Relaxed structures: Pm-3n Nb3Au(100) on I-42d MgGeP2(001)

5 cells of Nb3Au(100) on 4 of MgGeP2(001), with [012] along [100]; the film is strained by −1.2% and −1.2% in the plane and +1.1% along its normal. The learned potential PET-MAD placed the film on the substrate, for up to three pairs of terminations. DFT then relaxed up to 6 Å on each side of the interface, with the rest of the substrate held and the rest of the film rigid, and the same atoms of each slab alone.

The interface (25 Au, 28 Ge, 28 Mg, 75 Nb and 56 P atoms), relaxed in r2SCAN+rVV10:
212
Lattice="11.4915 0 0 0 11.4915 0 0 0 44.8" pbc="T T F"
P 1.785 5.027 7.268
P 7.531 5.027 7.268
P 1.785 10.773 7.268
P 7.531 10.773 7.268
Mg 2.581 3.058 8.558
Mg 8.327 3.058 8.558
Mg 2.581 8.804 8.558
Mg 8.327 8.804 8.558
Ge 0.434 5.415 8.911
Ge 6.18 5.415 8.911
Ge 0.434 11.16 8.911
Ge 6.18 11.16 8.911
P 4.481 4.212 9.946
P 10.226 4.212 9.946
P 4.481 9.957 9.946
P 10.226 9.957 9.946
P 1.267 1.48 10.05
P 7.013 1.48 10.05
P 1.267 7.225 10.05
P 7.013 7.225 10.05
Mg 2.942 0.008 11.295
Mg 8.687 0.008 11.295
Mg 2.942 5.753 11.295
Mg 8.687 5.753 11.295
Ge 5.731 2.866 11.409
Ge 11.476 2.866 11.409
Ge 5.731 8.612 11.409
Ge 11.476 8.612 11.409
P 4.308 1.596 12.708
P 10.054 1.596 12.708
P 1.465 4.161 12.659
P 7.21 4.161 12.659
P 4.308 7.342 12.708
P 10.054 7.342 12.708
P 1.465 9.907 12.659
P 7.21 9.907 12.659
Mg 0 0 14.009
Mg 5.746 0 14.009
Ge 2.873 2.873 14.009
Ge 8.619 2.873 14.009
Mg 0 5.746 14.009
Mg 5.746 5.746 14.009
Ge 2.873 8.619 14.009
Ge 8.619 8.619 14.009
P 1.61 1.436 15.332
P 7.356 1.436 15.332
P 4.136 4.309 15.332
P 9.882 4.309 15.332
P 1.61 7.182 15.332
P 7.356 7.182 15.332
P 4.136 10.055 15.332
P 9.882 10.055 15.332
Ge 2.873 0 16.656
Ge 8.619 0 16.656
Mg 0 2.873 16.656
Mg 5.746 2.873 16.656
Ge 2.873 5.746 16.656
Ge 8.619 5.746 16.656
Mg 0 8.619 16.656
Mg 5.746 8.619 16.656
P 4.309 1.263 17.979
P 10.055 1.263 17.979
P 1.436 4.483 17.979
P 7.182 4.483 17.979
P 4.309 7.009 17.979
P 10.055 7.009 17.979
P 1.436 10.228 17.979
P 7.182 10.228 17.979
Ge 0 0 19.303
Ge 5.746 0 19.303
Mg 2.873 2.873 19.303
Mg 8.619 2.873 19.303
Ge 0 5.746 19.303
Ge 5.746 5.746 19.303
Mg 2.873 8.619 19.303
Mg 8.619 8.619 19.303
P 1.293 1.468 20.523
P 4.464 4.293 20.615
P 1.265 7.157 20.554
P 10.228 10.054 20.62
P 7.067 1.385 20.742
P 10.232 4.313 20.657
P 6.95 7.228 20.66
P 4.512 10.1 20.772
Ge 0.153 2.909 21.895
Mg 2.667 5.592 21.905
Mg 8.555 5.768 21.94
Ge 11.469 8.524 21.908
Mg 2.825 0.15 21.954
Ge 5.729 2.931 22.016
Mg 9.018 0.182 22.119
Ge 5.532 8.401 22.173
Mg 6.003 0.051 22.68
P 1.425 9.93 23.011
P 7.152 4.197 23.248
P 9.768 7.573 23.173
P 4.213 1.718 23.338
P 3.758 7.327 23.286
P 10.509 1.677 23.483
P 1.39 4.118 23.517
P 6.133 9.569 24.224
Mg 5.275 5.607 24.267
Mg 10.997 5.574 24.423
Ge 8.376 10.383 24.431
Ge 3.084 9.3 24.601
Mg 11.416 10.939 24.654
Ge 3.322 3.453 24.803
Ge 9.611 3.258 24.854
P 2.438 0.666 25.088
P 7.258 1.059 25.134
P 0.619 7.758 25.131
P 7.502 6.889 25.276
Nb 4.825 11.385 25.394
Nb 0.655 2.35 25.533
Nb 9.72 8.378 25.57
Nb 7.409 4.367 25.75
Nb 2.758 6.617 25.698
Nb 6.754 8.929 26.612
Nb 4.486 4.429 26.994
Au 6.047 2.074 27.061
Au 1.628 4.418 27.131
Au 3.893 8.896 27.084
Nb 7.863 11.136 27.115
Au 10.731 11.244 27.126
Nb 8.99 2 27.159
Nb 3.207 2.062 27.219
Nb 10.3 4.213 27.223
Nb 5.702 6.579 27.188
Au 8.626 6.49 27.348
Nb 11.457 6.612 27.309
Nb 0.949 8.922 27.297
Nb 2.153 11.193 27.299
Nb 0.431 2.031 28.31
Nb 5.047 11.175 28.259
Nb 7.334 4.214 28.423
Nb 2.788 6.669 28.394
Nb 9.643 8.909 28.38
Nb 7.315 1.369 29.632
Nb 5.056 2.561 29.736
Nb 2.764 3.74 29.698
Au 5.051 5.418 29.734
Nb 5.029 8.322 29.681
Au 7.308 9.986 29.708
Nb 9.634 0.254 29.806
Au 2.766 0.856 29.769
Au 9.624 3.1 29.783
Nb 0.471 4.804 29.755
Nb 9.655 5.971 29.837
Nb 7.355 7.176 29.767
Au 0.448 7.726 29.826
Nb 2.757 9.475 29.792
Nb 0.443 10.632 29.771
Nb 0.488 1.995 31.089
Nb 7.348 4.298 31.077
Nb 2.786 6.571 31.101
Nb 9.634 8.879 31.083
Nb 5.05 11.188 31.062
Nb 3.338 1.977 32.365
Au 6.213 1.981 32.367
Nb 9.089 1.986 32.366
Au 1.617 4.279 32.367
Nb 4.492 4.284 32.366
Nb 10.232 4.275 32.365
Nb 5.636 6.573 32.365
Au 8.512 6.577 32.367
Nb 11.387 6.583 32.366
Nb 1.039 8.872 32.365
Au 3.915 8.876 32.367
Nb 6.79 8.881 32.366
Nb 2.194 11.179 32.366
Nb 7.934 11.17 32.365
Au 10.81 11.174 32.367
Nb 0.462 1.982 33.72
Nb 7.356 4.281 33.72
Nb 2.76 6.579 33.72
Nb 9.655 8.877 33.72
Nb 5.058 11.176 33.72
Au 2.759 0.835 34.917
Au 9.653 3.133 34.917
Au 5.057 5.431 34.917
Au 0.46 7.73 34.917
Au 7.355 10.028 34.917
Nb 9.659 0.254 34.989
Nb 7.358 1.408 34.995
Nb 5.063 2.553 34.989
Nb 2.761 3.706 34.995
Nb 0.466 4.851 34.989
Nb 9.656 6.004 34.995
Nb 7.361 7.149 34.989
Nb 5.06 8.303 34.995
Nb 2.765 9.447 34.989
Nb 0.463 10.601 34.995
Nb 0.461 1.983 36.402
Nb 7.356 4.282 36.402
Nb 2.76 6.58 36.402
Nb 9.655 8.878 36.402
Nb 5.058 11.177 36.402
Nb 3.298 1.935 37.44
Nb 9.105 2.042 37.441
Nb 10.193 4.234 37.44
Nb 4.509 4.34 37.441
Nb 5.597 6.532 37.44
Nb 11.404 6.638 37.441
Nb 1 8.83 37.44
Nb 6.807 8.937 37.441
Nb 7.895 11.129 37.44
Nb 2.211 11.235 37.441
Au 6.2 1.988 37.576
Au 1.603 4.287 37.576
Au 8.498 6.585 37.576
Au 3.901 8.883 37.576
Au 10.796 11.181 37.576

The strained slab of Pm-3n Nb3Au(100) alone (25 Au and 75 Nb atoms), relaxed in r2SCAN+rVV10:
100
Lattice="11.4915 0 0 0 11.4915 0 0 0 25.6" pbc="T T F"
Nb 0.463 1.943 6.966
Nb 7.358 4.242 6.966
Nb 2.762 6.54 6.966
Nb 9.656 8.838 6.966
Nb 5.06 11.136 6.966
Au 6.208 1.944 7.931
Au 1.611 4.242 7.931
Au 8.506 6.54 7.931
Au 3.909 8.839 7.931
Au 10.804 11.137 7.931
Nb 3.308 1.891 8.227
Nb 9.108 1.995 8.226
Nb 10.202 4.189 8.227
Nb 4.512 4.293 8.226
Nb 5.606 6.487 8.227
Nb 11.407 6.591 8.226
Nb 1.009 8.785 8.227
Nb 6.81 8.889 8.226
Nb 7.904 11.084 8.227
Nb 2.213 11.188 8.226
Nb 0.462 1.943 9.445
Nb 7.356 4.241 9.445
Nb 2.76 6.539 9.445
Nb 9.655 8.838 9.445
Nb 5.058 11.136 9.445
Nb 9.654 0.22 10.704
Nb 7.359 1.368 10.699
Nb 5.057 2.518 10.704
Nb 2.762 3.666 10.699
Nb 0.46 4.816 10.704
Nb 9.657 5.965 10.699
Nb 7.355 7.114 10.704
Nb 5.061 8.263 10.699
Nb 2.759 9.413 10.704
Nb 0.464 10.561 10.699
Au 2.76 0.794 10.822
Au 9.655 3.092 10.822
Au 5.059 5.39 10.822
Au 0.462 7.689 10.822
Au 7.357 9.987 10.822
Nb 0.463 1.942 12.12
Nb 7.358 4.241 12.12
Nb 2.761 6.539 12.12
Nb 9.656 8.837 12.12
Nb 5.06 11.136 12.12
Nb 3.334 1.938 13.372
Au 6.21 1.942 13.374
Nb 9.085 1.947 13.373
Au 1.613 4.241 13.374
Nb 4.489 4.246 13.373
Nb 10.229 4.237 13.372
Nb 5.632 6.535 13.372
Au 8.508 6.539 13.374
Nb 11.383 6.544 13.373
Nb 1.036 8.833 13.372
Au 3.912 8.837 13.374
Nb 6.787 8.842 13.373
Nb 2.19 11.141 13.373
Nb 7.931 11.131 13.372
Au 10.806 11.136 13.374
Nb 0.458 1.944 14.727
Nb 7.353 4.242 14.727
Nb 2.756 6.541 14.727
Nb 9.651 8.839 14.727
Nb 5.054 11.137 14.727
Au 2.755 0.796 15.924
Au 9.65 3.094 15.924
Au 5.053 5.393 15.924
Au 0.457 7.691 15.924
Au 7.351 9.989 15.924
Nb 9.656 0.216 15.996
Nb 7.354 1.369 16.002
Nb 5.059 2.514 15.996
Nb 2.758 3.667 16.002
Nb 0.463 4.812 15.996
Nb 9.652 5.966 16.002
Nb 7.357 7.111 15.996
Nb 5.056 8.264 16.002
Nb 2.761 9.409 15.996
Nb 0.459 10.562 16.002
Nb 0.458 1.945 17.409
Nb 7.353 4.243 17.409
Nb 2.756 6.541 17.409
Nb 9.651 8.84 17.409
Nb 5.054 11.138 17.409
Nb 3.295 1.897 18.447
Nb 9.102 2.003 18.448
Nb 10.19 4.195 18.447
Nb 4.505 4.301 18.448
Nb 5.593 6.493 18.447
Nb 11.4 6.6 18.448
Nb 0.996 8.792 18.447
Nb 6.803 8.898 18.448
Nb 7.891 11.09 18.447
Nb 2.207 11.196 18.448
Au 6.196 1.95 18.583
Au 1.599 4.248 18.583
Au 8.494 6.546 18.583
Au 3.898 8.845 18.583
Au 10.793 11.143 18.583

The interface (25 Au, 28 Ge, 28 Mg, 75 Nb and 56 P atoms), relaxed in r2SCAN+rVV10:
212
Lattice="11.4915 0 0 0 11.4915 0 0 0 44.8" pbc="T T F"
P 1.785 5.027 6.931
P 7.531 5.027 6.931
P 1.785 10.773 6.931
P 7.531 10.773 6.931
Mg 2.581 3.058 8.222
Mg 8.327 3.058 8.222
Mg 2.581 8.804 8.222
Mg 8.327 8.804 8.222
Ge 0.434 5.415 8.575
Ge 6.18 5.415 8.575
Ge 0.434 11.16 8.575
Ge 6.18 11.16 8.575
P 4.481 4.212 9.61
P 10.226 4.212 9.61
P 4.481 9.957 9.61
P 10.226 9.957 9.61
P 1.267 1.48 9.714
P 7.013 1.48 9.714
P 1.267 7.225 9.714
P 7.013 7.225 9.714
Mg 2.942 0.008 10.959
Mg 8.687 0.008 10.959
Mg 2.942 5.753 10.959
Mg 8.687 5.753 10.959
Ge 5.731 2.866 11.072
Ge 11.476 2.866 11.072
Ge 5.731 8.612 11.072
Ge 11.476 8.612 11.072
P 1.465 4.161 12.323
P 7.21 4.161 12.323
P 1.465 9.907 12.323
P 7.21 9.907 12.323
P 4.308 1.596 12.372
P 10.054 1.596 12.372
P 4.308 7.342 12.372
P 10.054 7.342 12.372
Mg 0 0 13.673
Mg 5.746 0 13.673
Ge 2.873 2.873 13.673
Ge 8.619 2.873 13.673
Mg 0 5.746 13.673
Mg 5.746 5.746 13.673
Ge 2.873 8.619 13.673
Ge 8.619 8.619 13.673
P 1.61 1.436 14.996
P 7.356 1.436 14.996
P 4.136 4.309 14.996
P 9.882 4.309 14.996
P 1.61 7.182 14.996
P 7.356 7.182 14.996
P 4.136 10.055 14.996
P 9.882 10.055 14.996
Ge 2.873 0 16.32
Ge 8.619 0 16.32
Mg 0 2.873 16.32
Mg 5.746 2.873 16.32
Ge 2.873 5.746 16.32
Ge 8.619 5.746 16.32
Mg 0 8.619 16.32
Mg 5.746 8.619 16.32
P 4.309 1.263 17.643
P 10.055 1.263 17.643
P 1.436 4.483 17.643
P 7.182 4.483 17.643
P 4.309 7.009 17.643
P 10.055 7.009 17.643
P 1.436 10.228 17.643
P 7.182 10.228 17.643
Ge 0 0 18.967
Ge 5.746 0 18.967
Mg 2.873 2.873 18.967
Mg 8.619 2.873 18.967
Ge 0 5.746 18.967
Ge 5.746 5.746 18.967
Mg 2.873 8.619 18.967
Mg 8.619 8.619 18.967
P 6.962 1.476 20.195
P 6.895 7.29 20.18
P 1.353 1.431 20.325
P 10.314 4.293 20.305
P 1.339 7.117 20.271
P 10.213 10.08 20.262
P 4.462 4.303 20.395
P 4.377 10.15 20.386
Mg 8.564 5.844 21.268
Ge 0.005 8.562 21.447
Mg 8.472 0.03 21.508
Ge 5.681 8.636 21.606
Ge 5.782 2.795 21.681
Ge 0.129 2.882 21.667
Mg 2.904 5.774 21.811
Mg 2.897 0.193 21.92
P 7.318 4.215 22.646
P 9.83 7.513 22.623
P 9.938 1.714 22.662
P 1.301 9.893 22.796
P 7.032 9.973 22.872
P 1.414 4.244 23.248
P 4.399 7.393 23.291
P 4.409 1.744 23.418
Mg 10.673 5.527 23.827
Mg 10.777 11.216 23.903
Mg 5.568 5.229 23.999
Ge 8.861 3.173 24.09
Ge 8.844 9.069 24.067
Ge 2.495 8.481 24.162
P 1.502 0.816 24.518
P 7.259 1.364 24.504
Mg 5.336 10.54 24.689
Ge 2.641 3.012 24.896
P 7.606 6.436 25.204
P 0.873 7.167 25.178
Nb 5.154 1.836 25.896
Nb 5.328 7.519 26.026
Nb 0.822 4.937 26.144
Au 9.934 6.887 26.344
Au 3.14 9.324 26.376
Au 7.546 11.415 26.358
Nb 2.97 0.609 26.489
Au 0.503 2.196 26.476
Nb 7.571 2.803 26.537
Nb 9.863 4.057 26.48
Au 5.301 4.601 26.504
Nb 3.044 6.345 26.498
Nb 7.532 8.57 26.502
Nb 9.891 9.806 26.455
Nb 0.708 10.871 26.508
Nb 0.681 8.098 27.526
Nb 9.813 1.081 27.601
Nb 2.988 3.428 27.557
Nb 7.65 5.678 27.618
Nb 5.335 10.375 27.654
Nb 7.013 1.157 28.933
Au 1.796 5.706 28.922
Nb 10.487 5.755 28.921
Nb 3.531 8.026 28.906
Nb 9.283 8.03 28.93
Nb 1.299 1.153 29.011
Au 4.199 1.172 28.961
Nb 0.096 3.435 28.98
Nb 5.846 3.438 29.041
Au 8.739 3.456 29.047
Nb 4.694 5.754 29.006
Au 6.356 8.013 28.965
Nb 2.422 10.313 29
Nb 8.154 10.347 28.998
Au 11.037 10.328 29.018
Nb 2.978 3.448 30.248
Nb 0.697 8.012 30.243
Nb 9.883 1.14 30.272
Nb 7.585 5.764 30.271
Nb 5.281 10.332 30.277
Nb 2.987 0.577 31.581
Nb 5.276 1.719 31.581
Au 0.681 2.297 31.579
Nb 7.584 2.875 31.581
Nb 9.872 4.018 31.581
Au 5.278 4.595 31.579
Nb 0.689 5.174 31.581
Nb 2.977 6.316 31.581
Au 9.874 6.894 31.579
Nb 5.285 7.472 31.581
Nb 7.574 8.614 31.581
Au 2.98 9.192 31.579
Nb 9.882 9.77 31.581
Nb 0.679 10.912 31.581
Au 7.576 11.49 31.579
Nb 9.875 1.146 32.896
Nb 2.98 3.445 32.896
Nb 7.577 5.743 32.896
Nb 0.682 8.041 32.896
Nb 5.279 10.339 32.896
Nb 7.008 1.145 34.228
Nb 1.258 1.158 34.229
Au 4.135 1.151 34.163
Nb 0.114 3.444 34.228
Au 8.731 3.45 34.163
Nb 5.855 3.457 34.229
Au 1.836 5.748 34.163
Nb 4.71 5.742 34.228
Nb 10.451 5.755 34.229
Au 6.433 8.046 34.163
Nb 9.307 8.04 34.228
Nb 3.556 8.053 34.229
Nb 2.412 10.339 34.228
Au 11.03 10.345 34.163
Nb 8.153 10.351 34.229
Nb 9.881 1.152 35.53
Nb 2.986 3.45 35.53
Nb 7.583 5.748 35.53
Nb 0.688 8.047 35.53
Nb 5.285 10.345 35.53
Nb 3.016 0.59 36.734
Nb 5.252 1.709 36.731
Nb 7.613 2.889 36.734
Nb 9.849 4.007 36.731
Nb 0.718 5.187 36.734
Nb 2.954 6.305 36.731
Nb 5.314 7.485 36.734
Nb 7.551 8.604 36.731
Nb 9.911 9.784 36.734
Nb 0.656 10.902 36.731
Au 7.584 0.004 36.92
Au 0.689 2.303 36.92
Au 5.285 4.601 36.92
Au 9.882 6.899 36.92
Au 2.987 9.197 36.92
Nb 9.887 1.141 37.958
Nb 2.992 3.439 37.958
Nb 7.589 5.738 37.958
Nb 0.694 8.036 37.958
Nb 5.29 10.334 37.958

The strained slab of Pm-3n Nb3Au(100) alone (25 Au and 75 Nb atoms), relaxed in r2SCAN+rVV10:
100
Lattice="11.4915 0 0 0 11.4915 0 0 0 25.6" pbc="T T F"
Au 7.559 0.033 6.994
Au 0.664 2.332 6.994
Au 5.261 4.63 6.994
Au 9.857 6.928 6.994
Au 2.962 9.226 6.994
Nb 2.974 0.606 7.158
Nb 5.249 1.759 7.157
Nb 7.571 2.905 7.158
Nb 9.846 4.057 7.157
Nb 0.676 5.203 7.158
Nb 2.951 6.356 7.157
Nb 5.272 7.501 7.158
Nb 7.547 8.654 7.157
Nb 9.869 9.8 7.158
Nb 0.652 10.952 7.157
Nb 9.857 1.184 8.224
Nb 2.962 3.482 8.224
Nb 7.558 5.781 8.224
Nb 0.663 8.079 8.224
Nb 5.26 10.377 8.224
Nb 1.255 1.175 9.592
Nb 6.967 1.192 9.591
Nb 0.072 3.49 9.591
Nb 5.852 3.474 9.592
Nb 4.668 5.788 9.591
Nb 10.449 5.772 9.592
Nb 3.554 8.07 9.592
Nb 9.265 8.086 9.591
Nb 2.37 10.385 9.591
Nb 8.15 10.369 9.592
Au 4.111 1.184 9.671
Au 8.708 3.482 9.671
Au 1.813 5.78 9.671
Au 6.409 8.079 9.671
Au 11.006 10.377 9.671
Nb 9.855 1.183 10.919
Nb 2.96 3.481 10.919
Nb 7.557 5.78 10.919
Nb 0.662 8.078 10.919
Nb 5.259 10.376 10.919
Au 7.556 0.034 12.215
Nb 2.967 0.613 12.217
Nb 5.256 1.755 12.217
Au 0.661 2.333 12.215
Nb 7.564 2.911 12.217
Nb 9.852 4.053 12.217
Au 5.258 4.631 12.215
Nb 0.669 5.209 12.217
Nb 2.957 6.351 12.217
Au 9.854 6.929 12.215
Nb 5.265 7.507 12.217
Nb 7.554 8.65 12.217
Au 2.96 9.227 12.215
Nb 9.862 9.806 12.217
Nb 0.659 10.948 12.217
Nb 9.855 1.182 13.532
Nb 2.96 3.48 13.532
Nb 7.557 5.779 13.532
Nb 0.662 8.077 13.532
Nb 5.259 10.375 13.532
Au 4.115 1.187 14.799
Au 8.711 3.485 14.799
Au 1.816 5.784 14.799
Au 6.413 8.082 14.799
Au 11.01 10.38 14.799
Nb 1.238 1.194 14.865
Nb 6.989 1.181 14.864
Nb 0.094 3.479 14.864
Nb 5.835 3.492 14.865
Nb 4.69 5.778 14.864
Nb 10.431 5.79 14.865
Nb 3.536 8.089 14.865
Nb 9.287 8.076 14.864
Nb 2.392 10.374 14.864
Nb 8.133 10.387 14.865
Nb 9.861 1.187 16.166
Nb 2.966 3.486 16.166
Nb 7.563 5.784 16.166
Nb 0.668 8.082 16.166
Nb 5.265 10.381 16.166
Nb 2.996 0.626 17.37
Nb 5.232 1.744 17.367
Nb 7.593 2.924 17.37
Nb 9.829 4.043 17.367
Nb 0.698 5.223 17.37
Nb 2.934 6.341 17.367
Nb 5.294 7.521 17.37
Nb 7.53 8.639 17.367
Nb 9.891 9.819 17.37
Nb 0.636 10.938 17.367
Au 7.564 0.04 17.557
Au 0.669 2.338 17.557
Au 5.265 4.636 17.557
Au 9.862 6.935 17.557
Au 2.967 9.233 17.557
Nb 9.867 1.177 18.594
Nb 2.972 3.475 18.594
Nb 7.569 5.773 18.594
Nb 0.674 8.072 18.594
Nb 5.27 10.37 18.594
